Relaxed surfaces of ZnSiAs2 (I-42d)

Miller indices refer to the conventional cell with roughly a = 5.6 Å, c = 10.8 Å. A slab's termination, or an adsorbate's site, needn't be the most stable one. Unless it was free, the lattice is the bulk crystal's, which may come from another functional.

A (102) slab (24 As, 12 Si and 12 Zn atoms), relaxed in r2SCAN+rVV10:
48
Lattice="5.5545 0 0 0 15.4831 0 0 0 23.7237" pbc="T T F"
As 4.1 2.032 6.555
As 4.261 5.765 6.72
As 3.91 13.511 6.698
As 4.071 9.511 6.906
Zn 5.17 15.46 7.342
Si 5.208 3.759 7.437
Zn 5.238 11.636 7.387
Si 5.288 7.662 7.544
Zn 2.977 1.827 8.788
Zn 2.874 5.691 8.83
Si 2.928 13.475 8.786
Si 2.843 9.645 8.923
As 1.527 11.567 8.932
As 1.492 15.363 8.915
As 1.419 3.751 8.961
As 1.515 7.688 8.971
As 4.326 1.805 10.844
As 4.226 13.489 10.795
Si 0.114 3.737 10.938
As 4.254 5.612 10.869
As 4.173 9.576 10.879
Zn 0.103 11.518 10.913
Si 0.121 15.346 10.858
Zn 0.056 7.623 10.97
Zn 2.833 1.767 12.754
Si 2.892 5.654 12.786
Zn 2.88 13.356 12.81
As 1.396 15.298 12.845
As 1.477 3.779 12.855
As 1.549 7.586 12.88
Si 2.898 9.527 12.865
As 1.449 11.385 12.929
As 4.292 1.702 14.753
As 4.197 5.64 14.763
As 4.269 9.511 14.809
As 4.304 13.307 14.792
Si 0.066 15.229 14.8
Zn 0.097 3.699 14.893
Zn 0.2 7.563 14.936
Si 0.151 11.399 14.938
Si 2.511 1.729 16.18
Si 2.431 5.631 16.286
Zn 2.461 13.238 16.337
Zn 2.393 9.414 16.382
As 1.294 15.363 16.818
As 1.483 3.626 17.004
As 1.133 11.363 17.025
As 1.323 7.359 17.169

A (101) slab (24 As, 12 Si and 12 Zn atoms), relaxed in r2SCAN+rVV10:
48
Lattice="5.5545 0 0 0 12.1314 0 0 0 28.7541" pbc="T T F"
As 4.721 10.94 7.114
As 4.203 6.453 7.947
Zn 5.301 8.664 7.927
As 1.076 0.318 8.121
Zn 1.897 3.014 8.091
Si 0.167 4.667 8.701
Si 2.964 10.953 8.769
As 4.128 2.954 9.321
As 1.708 8.991 9.281
Si 2.951 7.075 9.902
Si 5.418 1.079 10.049
As 1.402 5.424 10.586
As 4.102 11.439 10.746
Zn 0.113 9.572 11.153
Zn 2.796 3.57 11.279
As 1.298 1.722 11.836
As 4.164 7.75 11.831
Zn 0.035 5.929 12.509
Zn 2.712 12.018 12.614
As 4.186 4.063 13.205
As 1.362 10.108 13.194
Si 0.016 2.252 13.745
Si 2.807 8.329 13.705
As 4.27 0.417 14.404
As 1.493 6.482 14.351
Si 2.793 4.647 15.009
Si 0.03 10.701 15.049
As 1.409 2.836 15.549
As 4.14 8.922 15.561
Zn 5.489 7.012 16.14
Zn 2.812 0.97 16.245
As 4.075 5.177 16.918
As 1.387 11.28 16.924
Zn 0.019 3.329 17.476
Zn 2.891 9.458 17.601
As 1.325 7.591 18.008
As 4.18 1.475 18.168
Si 2.641 5.82 18.706
Si 0.174 11.955 18.853
As 1.351 3.945 19.433
As 4.485 10.04 19.473
Si 0.187 8.077 19.985
Si 2.944 2.232 20.053
As 3.853 6.581 20.634
Zn 4.675 3.885 20.663
As 1.426 0.446 20.808
Zn 2.524 10.366 20.828
As 1.944 8.091 21.64

A (001) slab (24 As, 12 Si and 12 Zn atoms), relaxed in r2SCAN+rVV10:
48
Lattice="5.5545 0 0 0 11.1089 0 0 0 30.1176" pbc="T T F"
As 3.722 1.888 6.728
As 1.779 3.502 6.696
Si 5.537 2.711 8.126
Zn 3.059 0.287 8.381
Zn 2.456 5.065 8.357
Si 0.788 8.975 8.48
As 1.246 6.89 9.431
As 1.229 1.329 9.606
As 4.319 4.16 9.57
As 4.31 9.662 9.564
Zn 2.749 2.78 10.889
Zn 2.741 8.309 10.858
Si 5.522 5.589 10.966
Si 5.487 11.107 11.014
As 4.099 1.342 12.342
As 1.363 4.237 12.302
As 4.108 6.906 12.312
As 1.369 9.764 12.308
Zn 5.521 2.787 13.677
Si 2.74 5.553 13.688
Zn 5.522 8.338 13.685
Si 2.73 11.105 13.701
As 1.395 1.389 15.059
As 4.07 4.168 15.056
As 1.411 6.943 15.059
As 4.07 9.718 15.062
Si 2.73 2.781 16.417
Zn 5.522 5.548 16.432
Si 2.74 8.333 16.43
Zn 5.521 11.099 16.441
As 4.099 1.435 17.776
As 1.369 4.122 17.81
As 4.108 6.98 17.806
As 1.363 9.649 17.816
Si 5.487 2.779 19.103
Si 5.522 8.297 19.152
Zn 2.749 11.106 19.229
Zn 2.741 5.577 19.26
As 1.229 1.448 20.511
As 4.319 9.727 20.548
As 4.31 4.224 20.553
As 1.246 6.996 20.687
Si 0.788 4.911 21.637
Zn 3.059 2.49 21.737
Zn 2.456 8.821 21.761
Si 5.537 0.066 21.992
As 3.722 0.89 23.39
As 1.779 10.384 23.422
